Relaxed surfaces of Y2CdIn (Fm-3m)

Miller indices refer to the conventional cell with roughly a = 7.5 Å. A slab's termination, or an adsorbate's site, needn't be the most stable one. Unless it was free, the lattice is the bulk crystal's, which may come from another functional.

A (110) slab (4 Cd, 4 In and 8 Y atoms), relaxed in r2SCAN:
16
Lattice="5.295 0 0 0 7.4883 0 0 0 23.2425" pbc="T T F"
Y 2.647 1.887 7.625
In 0 3.744 7.627
Y 2.647 5.601 7.625
Cd 0 0 7.675
In 2.647 0 10.278
Y 0 1.869 10.333
Cd 2.647 3.744 10.287
Y 0 5.62 10.333
Y 2.647 1.876 12.91
Y 2.647 5.613 12.91
Cd 0 0 12.955
In 0 3.744 12.964
In 2.647 0 15.616
Y 0 1.857 15.617
Cd 2.647 3.744 15.567
Y 0 5.631 15.617

A (110) slab with O added as an adsorbate (8 Cd, 8 In, 1 O and 16 Y atoms), relaxed in r2SCAN with the first 16 atoms held:
33
Lattice="5.295 7.4883 0 -5.295 7.4883 0 0 0 23.2425" pbc="T T F"
Cd 0 0 6.425
In 0 3.744 6.377
Y -2.647 5.601 6.375
Y 2.647 5.601 6.375
Cd 0 7.488 6.425
Y -2.647 9.375 6.375
Y 2.647 9.375 6.375
In 0 11.232 6.377
Cd -2.647 3.744 9.037
Cd 2.647 3.744 9.037
In -2.647 7.488 9.028
In 2.647 7.488 9.028
Y 0 1.869 9.083
Y 0 5.62 9.083
Y 0 9.357 9.083
Y 0 13.108 9.083
In -0.002 3.744 11.744
Y -2.632 5.619 11.67
Y 2.629 5.621 11.67
Cd -0.003 7.487 11.727
Cd 5.292 7.489 11.728
Y -2.666 9.356 11.67
Y 2.663 9.358 11.67
In -0.003 11.232 11.694
Cd -2.483 11.233 14.214
Cd 2.495 11.233 14.223
In -2.642 7.486 14.37
In 2.654 7.49 14.37
Y 0.004 9.31 14.354
Y 0.004 13.156 14.355
Y 0.004 1.975 14.552
Y 0.004 5.514 14.552
O -0.024 3.744 15.545
